Relaxed structures: Fm-3m LaS(100) on Fm-3m HfN(100)

5 cells of LaS(100) on 9 of HfN(100), with [031] along [011]; the film is strained by +3.2% and +3.2% in the plane and −1.1% along its normal. The learned potential PET-MAD placed the film on the substrate, for up to three pairs of terminations. DFT then relaxed up to 6 Å on each side of the interface, with the rest of the substrate held and the rest of the film rigid, and the same atoms of each slab alone.

The interface (54 Hf, 20 La, 54 N and 20 S atoms), relaxed in r2SCAN+rVV10:
148
Lattice="9.5759 0 0 0 9.5759 0 0 0 38.4" pbc="T T F"
N 0.007 0 7.676
N 3.199 0 7.676
N 6.391 0 7.676
N 0.007 3.192 7.676
N 3.199 3.192 7.676
N 6.391 3.192 7.676
N 0.007 6.384 7.676
N 3.199 6.384 7.676
N 6.391 6.384 7.676
Hf 1.601 1.596 7.877
Hf 4.793 1.596 7.877
Hf 7.985 1.596 7.877
Hf 1.601 4.788 7.877
Hf 4.793 4.788 7.877
Hf 7.985 4.788 7.877
Hf 1.601 7.98 7.877
Hf 4.793 7.98 7.877
Hf 7.985 7.98 7.877
N 1.6 1.595 10.015
N 4.792 1.595 10.015
N 7.984 1.595 10.015
Hf 0.002 3.191 10.036
Hf 3.194 3.191 10.036
Hf 6.386 3.191 10.036
N 1.6 4.787 10.015
N 4.792 4.787 10.015
N 7.984 4.787 10.015
Hf 0.002 6.383 10.036
Hf 3.194 6.383 10.036
Hf 6.386 6.383 10.036
N 1.6 7.979 10.015
N 4.792 7.979 10.015
N 7.984 7.979 10.015
Hf 0.002 9.575 10.036
Hf 3.194 9.575 10.036
Hf 6.386 9.575 10.036
N 0 0 12.288
N 3.192 0 12.288
N 6.384 0 12.288
Hf 1.596 1.596 12.288
Hf 4.788 1.596 12.288
Hf 7.98 1.596 12.288
N 0 3.192 12.288
N 3.192 3.192 12.288
N 6.384 3.192 12.288
Hf 1.596 4.788 12.288
Hf 4.788 4.788 12.288
Hf 7.98 4.788 12.288
N 0 6.384 12.288
N 3.192 6.384 12.288
N 6.384 6.384 12.288
Hf 1.596 7.98 12.288
Hf 4.788 7.98 12.288
Hf 7.98 7.98 12.288
Hf 3.192 0 14.548
Hf 9.562 0.003 14.546
N 1.599 1.591 14.495
N 4.783 1.592 14.495
N 7.979 1.602 14.512
Hf 3.195 3.206 14.546
N 1.59 4.787 14.512
N 4.794 4.788 14.512
N 7.98 4.788 14.484
Hf 3.189 6.369 14.546
N 1.6 7.983 14.495
N 4.784 7.984 14.494
N 7.98 7.973 14.512
Hf 6.398 9.573 14.546
Hf 0.008 3.18 14.554
Hf 6.372 3.183 14.554
Hf 0.012 6.392 14.554
Hf 6.375 6.395 14.554
Hf 1.589 1.613 16.735
Hf 4.805 1.602 16.734
Hf 7.979 4.788 16.712
Hf 1.578 7.974 16.735
Hf 4.793 7.962 16.734
N 3.192 0 16.785
Hf 7.965 1.571 16.771
N 6.388 3.198 16.82
N 9.569 3.196 16.82
Hf 1.62 4.773 16.77
Hf 4.763 4.802 16.771
N 6.39 6.38 16.82
N 9.572 6.377 16.82
Hf 7.994 8.004 16.771
N 0.008 0.004 16.868
N 3.196 3.183 16.867
N 3.186 6.392 16.868
N 6.375 9.571 16.867
Hf 3.191 0 18.849
N 7.979 4.788 18.901
N 1.619 1.605 18.969
N 4.796 1.571 18.968
Hf 6.369 3.228 18.956
Hf 9.539 3.178 18.956
Hf 0.013 6.347 18.956
Hf 6.419 6.398 18.957
N 1.587 8.004 18.969
N 4.763 7.971 18.968
Hf 0.02 0.041 19.132
N 7.945 1.613 19.096
Hf 3.234 3.17 19.131
N 1.578 4.753 19.095
N 4.804 4.821 19.096
Hf 3.149 6.404 19.132
N 8.013 7.962 19.096
Hf 6.362 9.533 19.13
S 0.392 0.801 21.827
S 3.998 2.793 21.827
S 2.385 6.77 21.827
S 5.99 8.763 21.827
La 7.304 1.909 21.905
La 1.277 4.107 21.906
La 5.106 5.456 21.905
La 8.652 7.656 21.906
S 7.98 4.782 21.972
La 3.191 9.568 22.088
La 0.293 0.947 24.8
S 7.004 1.919 24.807
La 4.146 2.892 24.8
S 1.265 3.805 24.807
La 7.98 4.781 24.806
S 5.119 5.756 24.807
La 2.237 6.67 24.8
S 8.955 7.642 24.807
La 6.09 8.615 24.8
S 3.192 9.57 24.85
S 0.317 0.951 27.715
La 7.024 1.908 27.726
S 4.147 2.866 27.715
La 1.278 3.823 27.726
S 7.977 4.781 27.715
La 5.109 5.738 27.726
S 2.232 6.697 27.715
La 8.939 7.653 27.726
S 6.062 8.612 27.715
La 3.193 9.568 27.726
La 0.318 0.948 30.479
La 4.148 2.863 30.479
La 7.978 4.778 30.479
La 2.233 6.693 30.479
La 6.063 8.608 30.479
S 7.022 1.907 30.716
S 1.277 3.822 30.716
S 5.107 5.737 30.716
S 8.937 7.652 30.716
S 3.192 9.568 30.716

The strained slab of Fm-3m LaS(100) alone (20 La and 20 S atoms), relaxed in r2SCAN+rVV10:
40
Lattice="9.5759 0 0 0 9.5759 0 0 0 22.4" pbc="T T F"
S 0.319 0.945 6.728
S 4.149 2.86 6.728
S 7.979 4.775 6.728
S 2.234 6.69 6.728
S 6.064 8.606 6.728
La 7.022 1.902 6.963
La 1.276 3.817 6.963
La 5.107 5.732 6.963
La 8.937 7.648 6.963
La 3.191 9.563 6.963
La 0.319 0.945 9.733
La 4.149 2.86 9.733
La 7.98 4.776 9.733
La 2.234 6.691 9.733
La 6.065 8.606 9.733
S 7.022 1.903 9.752
S 1.277 3.818 9.752
S 5.107 5.733 9.752
S 8.938 7.648 9.752
S 3.192 9.563 9.752
S 0.317 0.945 12.64
S 4.147 2.861 12.64
S 7.978 4.776 12.64
S 2.232 6.691 12.64
S 6.062 8.606 12.64
La 7.024 1.902 12.652
La 1.279 3.817 12.652
La 5.109 5.732 12.652
La 8.939 7.647 12.652
La 3.194 9.563 12.652
La 0.318 0.942 15.404
La 4.148 2.857 15.404
La 7.979 4.772 15.404
La 2.233 6.688 15.404
La 6.064 8.603 15.404
S 7.023 1.901 15.642
S 1.277 3.817 15.642
S 5.107 5.732 15.642
S 8.938 7.647 15.642
S 3.192 9.562 15.642
